Relaxed structures from a DFT study of SiH2I adsorbed on Si-terminated CoSi2(111) precovered with 16.1 Si per nm²

They can include metastable forms and reference structures, such as a clean host or a free molecule. Learned potentials proposed many of the starting structures, and made any amorphous part.

A slab (Co36H2ISi91), relaxed in rev-vdW-DF2 with the first 54 atoms held:
130
Lattice="11.3475 0 0 -5.6737 9.8272 0 0 0 30" pbc="T T F"
Si 0 2.184 6
Si 3.783 2.184 6
Si 7.565 2.184 6
Si -1.891 5.46 6
Si 1.891 5.46 6
Si 5.674 5.46 6
Si -3.782 8.735 6
Si 0 8.735 6
Si 3.783 8.735 6
Co 1.891 1.092 6.772
Co 5.674 1.092 6.772
Co 9.456 1.092 6.772
Co 0 4.368 6.772
Co 3.783 4.368 6.772
Co 7.565 4.368 6.772
Co -1.891 7.643 6.772
Co 1.891 7.643 6.772
Co 5.674 7.643 6.772
Si 0 0 7.544
Si 3.783 0 7.544
Si 7.565 0 7.544
Si -1.891 3.276 7.544
Si 1.891 3.276 7.544
Si 5.674 3.276 7.544
Si -3.783 6.552 7.544
Si 0 6.552 7.544
Si 3.783 6.552 7.544
Si 1.891 1.092 9.088
Si 5.674 1.092 9.088
Si 9.456 1.092 9.088
Si 0 4.368 9.088
Si 3.783 4.368 9.088
Si 7.565 4.368 9.088
Si -1.891 7.643 9.088
Si 1.891 7.643 9.088
Si 5.674 7.643 9.088
Co 0 0 9.861
Co 3.783 0 9.861
Co 7.565 0 9.861
Co -1.891 3.276 9.861
Co 1.891 3.276 9.861
Co 5.674 3.276 9.861
Co -3.783 6.552 9.861
Co 0 6.552 9.861
Co 3.783 6.552 9.861
Si 0 2.184 10.633
Si 3.783 2.184 10.633
Si 7.565 2.184 10.633
Si -1.891 5.46 10.633
Si 1.891 5.46 10.633
Si 5.674 5.46 10.633
Si -3.782 8.735 10.633
Si 0 8.735 10.633
Si 3.783 8.735 10.633
Si -1.859 3.258 12.182
Si 1.922 3.257 12.183
Si 5.708 3.256 12.187
Si -3.749 6.534 12.184
Si 0.03 6.534 12.186
Si 3.814 6.535 12.183
Si -5.643 9.809 12.181
Si -1.859 9.807 12.184
Si 1.923 9.809 12.182
Co 0.028 2.167 12.947
Co 3.811 2.166 12.943
Co 1.919 5.443 12.945
Co 5.703 5.443 12.943
Co -3.754 8.719 12.946
Co 3.81 8.72 12.948
Co 7.593 2.168 12.95
Co -1.866 5.444 12.954
Co 0.026 8.722 12.954
Si 1.909 1.076 13.706
Si 5.696 1.076 13.716
Si 9.483 1.077 13.707
Si 0.021 4.354 13.709
Si 3.801 4.357 13.704
Si 7.59 4.356 13.716
Si -1.87 7.631 13.716
Si 1.914 7.631 13.709
Si 5.696 7.636 13.706
Si 0.023 2.17 15.248
Si 3.784 2.154 15.229
Si 7.612 2.157 15.239
Si 1.912 5.447 15.244
Si 5.7 5.474 15.229
Si -3.76 8.722 15.247
Si 3.806 8.722 15.248
Si -1.869 5.447 15.255
Si 0.023 8.723 15.256
Co 1.914 7.627 16.05
Co 1.913 1.078 16.055
Co 5.694 1.086 16.078
Co 9.482 1.078 16.058
Co 0.024 4.356 16.05
Co 3.806 4.354 16.054
Co 7.58 4.353 16.078
Co -1.872 7.633 16.061
Co 5.697 7.631 16.055
Si 5.688 3.268 16.554
Si -1.866 3.263 16.781
Si 1.909 3.262 16.774
Si -3.764 6.546 16.788
Si 0.019 6.541 16.778
Si 3.804 6.543 16.774
Si -5.652 9.815 16.779
Si -1.877 9.815 16.788
Si 1.916 9.811 16.78
Si 1.911 1.078 18.377
Si 5.694 1.059 18.403
Si 9.485 1.078 18.382
Si 0.029 4.361 18.374
Si 3.791 4.364 18.371
Si 7.607 4.369 18.403
Si -1.866 7.631 18.387
Si 1.912 7.623 18.375
Si 5.697 7.636 18.378
Si 5.695 3.267 19.328
Si -1.845 3.264 19.409
Si 1.906 3.261 19.416
Si 0.025 6.539 19.424
Si 3.804 6.549 19.416
Si -3.758 6.557 19.428
Si -5.648 9.815 19.425
Si -1.882 9.807 19.428
Si 1.926 9.798 19.405
Si 5.534 3.349 21.674
H 4.298 2.658 22.141
H 5.56 4.757 22.164
I 7.478 2.171 22.651

A slab (Co36H2ISi91), relaxed in rev-vdW-DF2 with the first 54 atoms held:
130
Lattice="11.3475 0 0 -5.6737 9.8272 0 0 0 30" pbc="T T F"
Si 0 2.184 6
Si 3.783 2.184 6
Si 7.565 2.184 6
Si -1.891 5.46 6
Si 1.891 5.46 6
Si 5.674 5.46 6
Si -3.782 8.735 6
Si 0 8.735 6
Si 3.783 8.735 6
Co 1.891 1.092 6.772
Co 5.674 1.092 6.772
Co 9.456 1.092 6.772
Co 0 4.368 6.772
Co 3.783 4.368 6.772
Co 7.565 4.368 6.772
Co -1.891 7.643 6.772
Co 1.891 7.643 6.772
Co 5.674 7.643 6.772
Si 0 0 7.544
Si 3.783 0 7.544
Si 7.565 0 7.544
Si -1.891 3.276 7.544
Si 1.891 3.276 7.544
Si 5.674 3.276 7.544
Si -3.783 6.552 7.544
Si 0 6.552 7.544
Si 3.783 6.552 7.544
Si 1.891 1.092 9.088
Si 5.674 1.092 9.088
Si 9.456 1.092 9.088
Si 0 4.368 9.088
Si 3.783 4.368 9.088
Si 7.565 4.368 9.088
Si -1.891 7.643 9.088
Si 1.891 7.643 9.088
Si 5.674 7.643 9.088
Co 0 0 9.861
Co 3.783 0 9.861
Co 7.565 0 9.861
Co -1.891 3.276 9.861
Co 1.891 3.276 9.861
Co 5.674 3.276 9.861
Co -3.783 6.552 9.861
Co 0 6.552 9.861
Co 3.783 6.552 9.861
Si 0 2.184 10.633
Si 3.783 2.184 10.633
Si 7.565 2.184 10.633
Si -1.891 5.46 10.633
Si 1.891 5.46 10.633
Si 5.674 5.46 10.633
Si -3.782 8.735 10.633
Si 0 8.735 10.633
Si 3.783 8.735 10.633
Si -1.86 3.26 12.186
Si 1.921 3.259 12.183
Si 5.707 3.259 12.184
Si -3.75 6.532 12.182
Si 0.031 6.531 12.182
Si 3.813 6.534 12.181
Si -5.642 9.809 12.183
Si -1.858 9.807 12.187
Si 1.923 9.809 12.184
Co 0.026 2.168 12.949
Co 3.81 2.168 12.94
Co 1.918 5.443 12.947
Co 5.702 5.443 12.947
Co -3.753 8.718 12.945
Co 0.027 8.718 12.946
Co 3.81 8.72 12.946
Co 7.592 2.168 12.95
Co -1.864 5.447 12.957
Si 1.909 1.082 13.706
Si 5.699 1.081 13.708
Si 9.478 1.079 13.714
Si 0.022 4.356 13.714
Si 3.805 4.36 13.705
Si 7.587 4.355 13.715
Si -1.869 7.627 13.719
Si 1.917 7.628 13.704
Si 5.692 7.628 13.704
Si 3.807 2.198 15.227
Si 1.913 5.447 15.248
Si 5.697 5.447 15.248
Si -3.781 8.706 15.233
Si 0.045 8.707 15.235
Si 3.806 8.723 15.246
Si 0.019 2.172 15.25
Si 7.59 2.171 15.251
Si -1.869 5.447 15.26
Co 1.915 1.079 16.056
Co 5.692 1.078 16.061
Co 9.477 1.078 16.061
Co 0.023 4.354 16.058
Co 3.804 4.356 16.052
Co 7.584 4.354 16.058
Co -1.869 7.64 16.085
Co 1.916 7.631 16.052
Co 5.693 7.632 16.052
Si -1.874 9.823 16.557
Si -1.873 3.264 16.785
Si 1.913 3.267 16.779
Si 5.69 3.267 16.781
Si -3.77 6.538 16.786
Si 0.026 6.538 16.787
Si 3.802 6.539 16.776
Si -5.656 9.814 16.78
Si 1.911 9.813 16.782
Si 1.9 1.084 18.375
Si 5.714 1.086 18.38
Si 9.479 1.078 18.387
Si 0.022 4.347 18.385
Si 7.587 4.347 18.386
Si 3.805 4.357 18.374
Si -1.869 7.604 18.41
Si 1.919 7.628 18.375
Si 5.691 7.628 18.375
Si -1.867 9.814 19.324
Si -1.869 3.26 19.427
Si 1.917 3.268 19.419
Si 5.693 3.268 19.421
Si 0.04 6.524 19.417
Si 3.805 6.536 19.421
Si 7.569 6.526 19.415
Si -5.657 9.807 19.421
Si 1.922 9.807 19.424
Si 3.798 0.203 21.671
H 2.572 0.927 22.117
H 5.023 0.92 22.129
I -1.888 7.794 22.724

A slab (Co36H2ISi91), relaxed in rev-vdW-DF2 with the first 54 atoms held:
130
Lattice="11.3475 0 0 -5.6737 9.8272 0 0 0 30" pbc="T T F"
Si 0 2.184 6
Si 3.783 2.184 6
Si 7.565 2.184 6
Si -1.891 5.46 6
Si 1.891 5.46 6
Si 5.674 5.46 6
Si -3.782 8.735 6
Si 0 8.735 6
Si 3.783 8.735 6
Co 1.891 1.092 6.772
Co 5.674 1.092 6.772
Co 9.456 1.092 6.772
Co 0 4.368 6.772
Co 3.783 4.368 6.772
Co 7.565 4.368 6.772
Co -1.891 7.643 6.772
Co 1.891 7.643 6.772
Co 5.674 7.643 6.772
Si 0 0 7.544
Si 3.783 0 7.544
Si 7.565 0 7.544
Si -1.891 3.276 7.544
Si 1.891 3.276 7.544
Si 5.674 3.276 7.544
Si -3.783 6.552 7.544
Si 0 6.552 7.544
Si 3.783 6.552 7.544
Si 1.891 1.092 9.088
Si 5.674 1.092 9.088
Si 9.456 1.092 9.088
Si 0 4.368 9.088
Si 3.783 4.368 9.088
Si 7.565 4.368 9.088
Si -1.891 7.643 9.088
Si 1.891 7.643 9.088
Si 5.674 7.643 9.088
Co 0 0 9.861
Co 3.783 0 9.861
Co 7.565 0 9.861
Co -1.891 3.276 9.861
Co 1.891 3.276 9.861
Co 5.674 3.276 9.861
Co -3.783 6.552 9.861
Co 0 6.552 9.861
Co 3.783 6.552 9.861
Si 0 2.184 10.633
Si 3.783 2.184 10.633
Si 7.565 2.184 10.633
Si -1.891 5.46 10.633
Si 1.891 5.46 10.633
Si 5.674 5.46 10.633
Si -3.782 8.735 10.633
Si 0 8.735 10.633
Si 3.783 8.735 10.633
Si -1.858 3.256 12.187
Si 1.923 3.257 12.184
Si 5.705 3.258 12.183
Si -3.753 6.534 12.183
Si 0.034 6.534 12.184
Si 3.813 6.536 12.186
Si -5.643 9.807 12.182
Si -1.86 9.809 12.181
Si 1.924 9.807 12.182
Co 0.027 2.166 12.946
Co 3.81 2.169 12.946
Co 7.594 2.167 12.944
Co -1.864 5.444 12.94
Co 5.7 5.444 12.949
Co -3.756 8.719 12.947
Co 0.028 8.719 12.947
Co 1.918 5.444 12.95
Co 3.809 8.722 12.957
Si 1.917 1.077 13.704
Si 5.692 1.077 13.704
Si 9.478 1.076 13.719
Si 0.025 4.356 13.709
Si 3.804 4.355 13.714
Si 7.582 4.357 13.706
Si -1.869 7.636 13.705
Si 1.913 7.631 13.715
Si 5.695 7.631 13.714
Si 0.045 2.156 15.235
Si 3.805 2.171 15.246
Si 7.566 2.155 15.233
Si -1.867 5.473 15.227
Si -3.761 8.722 15.248
Si 0.023 8.723 15.248
Si 1.916 5.447 15.251
Si 5.692 5.447 15.25
Si 3.805 8.723 15.26
Co 1.916 1.08 16.052
Co 5.693 1.08 16.052
Co 9.478 1.088 16.085
Co 0.018 4.353 16.061
Co 3.803 4.353 16.061
Co 7.588 4.354 16.056
Co -1.87 7.631 16.052
Co 1.91 7.629 16.058
Co 5.696 7.629 16.058
Si -1.874 3.272 16.558
Si 1.911 3.262 16.782
Si 5.691 3.262 16.78
Si -3.761 6.542 16.779
Si 0.017 6.543 16.781
Si 3.801 6.54 16.785
Si -5.647 9.814 16.787
Si -1.872 9.815 16.775
Si 1.903 9.813 16.787
Si 1.919 1.076 18.375
Si 5.69 1.076 18.374
Si 9.478 1.052 18.41
Si 0.039 4.361 18.38
Si 3.805 4.353 18.387
Si 7.574 4.359 18.374
Si -1.869 7.632 18.374
Si 1.914 7.623 18.386
Si 5.696 7.622 18.385
Si -1.867 3.261 19.325
Si 1.921 3.255 19.424
Si 5.69 3.254 19.421
Si -3.756 6.542 19.42
Si 0.019 6.543 19.421
Si 3.804 6.535 19.427
Si -5.634 9.799 19.416
Si -1.869 9.811 19.421
Si 1.895 9.801 19.416
Si -1.883 3.475 21.672
H -0.674 4.219 22.133
H 8.222 4.172 22.118
I 9.504 1.239 22.724

A slab (Co36H2ISi91), relaxed in rev-vdW-DF2 with the first 54 atoms held:
130
Lattice="11.3475 0 0 -5.6737 9.8272 0 0 0 30" pbc="T T F"
Si 0 2.184 6
Si 3.783 2.184 6
Si 7.565 2.184 6
Si -1.891 5.46 6
Si 1.891 5.46 6
Si 5.674 5.46 6
Si -3.782 8.735 6
Si 0 8.735 6
Si 3.783 8.735 6
Co 1.891 1.092 6.772
Co 5.674 1.092 6.772
Co 9.456 1.092 6.772
Co 0 4.368 6.772
Co 3.783 4.368 6.772
Co 7.565 4.368 6.772
Co -1.891 7.643 6.772
Co 1.891 7.643 6.772
Co 5.674 7.643 6.772
Si 0 0 7.544
Si 3.783 0 7.544
Si 7.565 0 7.544
Si -1.891 3.276 7.544
Si 1.891 3.276 7.544
Si 5.674 3.276 7.544
Si -3.783 6.552 7.544
Si 0 6.552 7.544
Si 3.783 6.552 7.544
Si 1.891 1.092 9.088
Si 5.674 1.092 9.088
Si 9.456 1.092 9.088
Si 0 4.368 9.088
Si 3.783 4.368 9.088
Si 7.565 4.368 9.088
Si -1.891 7.643 9.088
Si 1.891 7.643 9.088
Si 5.674 7.643 9.088
Co 0 0 9.861
Co 3.783 0 9.861
Co 7.565 0 9.861
Co -1.891 3.276 9.861
Co 1.891 3.276 9.861
Co 5.674 3.276 9.861
Co -3.783 6.552 9.861
Co 0 6.552 9.861
Co 3.783 6.552 9.861
Si 0 2.184 10.633
Si 3.783 2.184 10.633
Si 7.565 2.184 10.633
Si -1.891 5.46 10.633
Si 1.891 5.46 10.633
Si 5.674 5.46 10.633
Si -3.782 8.735 10.633
Si 0 8.735 10.633
Si 3.783 8.735 10.633
Si -1.858 3.259 12.182
Si 1.921 3.259 12.183
Si 5.708 3.257 12.187
Si -3.749 6.533 12.182
Si 0.029 6.532 12.186
Si 3.814 6.533 12.183
Si -5.643 9.809 12.181
Si -1.86 9.806 12.184
Si 1.923 9.809 12.184
Co 0.027 2.169 12.947
Co 3.81 2.168 12.94
Co 7.594 2.169 12.946
Co 1.917 5.445 12.949
Co 5.703 5.442 12.944
Co -3.754 8.719 12.946
Co 3.809 8.719 12.946
Co -1.867 5.443 12.957
Co 0.027 8.72 12.95
Si 1.909 1.077 13.704
Si 5.696 1.076 13.709
Si 9.483 1.077 13.705
Si 0.021 4.355 13.714
Si 3.8 4.358 13.706
Si 7.59 4.357 13.719
Si -1.87 7.63 13.715
Si 1.913 7.631 13.714
Si 5.696 7.635 13.704
Si 0.022 2.171 15.248
Si 3.783 2.156 15.227
Si 7.612 2.158 15.235
Si 1.911 5.45 15.25
Si 5.7 5.473 15.232
Si -3.76 8.721 15.248
Si 3.805 8.721 15.246
Si -1.869 5.446 15.26
Si 0.023 8.72 15.251
Co 1.913 1.079 16.052
Co 5.695 1.083 16.061
Co 9.479 1.076 16.052
Co 0.024 4.355 16.058
Co 3.805 4.354 16.055
Co 7.579 4.35 16.085
Co -1.87 7.633 16.058
Co 1.914 7.633 16.061
Co 5.694 7.632 16.051
Si 5.685 3.263 16.557
Si -1.866 3.259 16.787
Si 1.911 3.261 16.779
Si -3.765 6.548 16.787
Si 0.019 6.541 16.785
Si 3.803 6.543 16.78
Si -5.653 9.816 16.775
Si -1.875 9.816 16.781
Si 1.913 9.817 16.782
Si 1.913 1.078 18.374
Si 5.699 1.06 18.38
Si 9.485 1.076 18.375
Si 0.031 4.359 18.385
Si 3.795 4.364 18.373
Si 7.611 4.368 18.41
Si -1.862 7.634 18.385
Si 1.916 7.631 18.387
Si 5.697 7.636 18.374
Si 5.699 3.261 19.325
Si -1.846 3.255 19.415
Si 1.913 3.258 19.419
Si 0.026 6.541 19.427
Si 3.81 6.547 19.42
Si -3.757 6.561 19.417
Si -5.648 9.815 19.42
Si -1.874 9.814 19.42
Si 1.925 9.811 19.424
Si 5.492 3.18 21.671
H 5.429 1.764 22.139
H 4.276 3.928 22.107
I 7.455 4.247 22.729
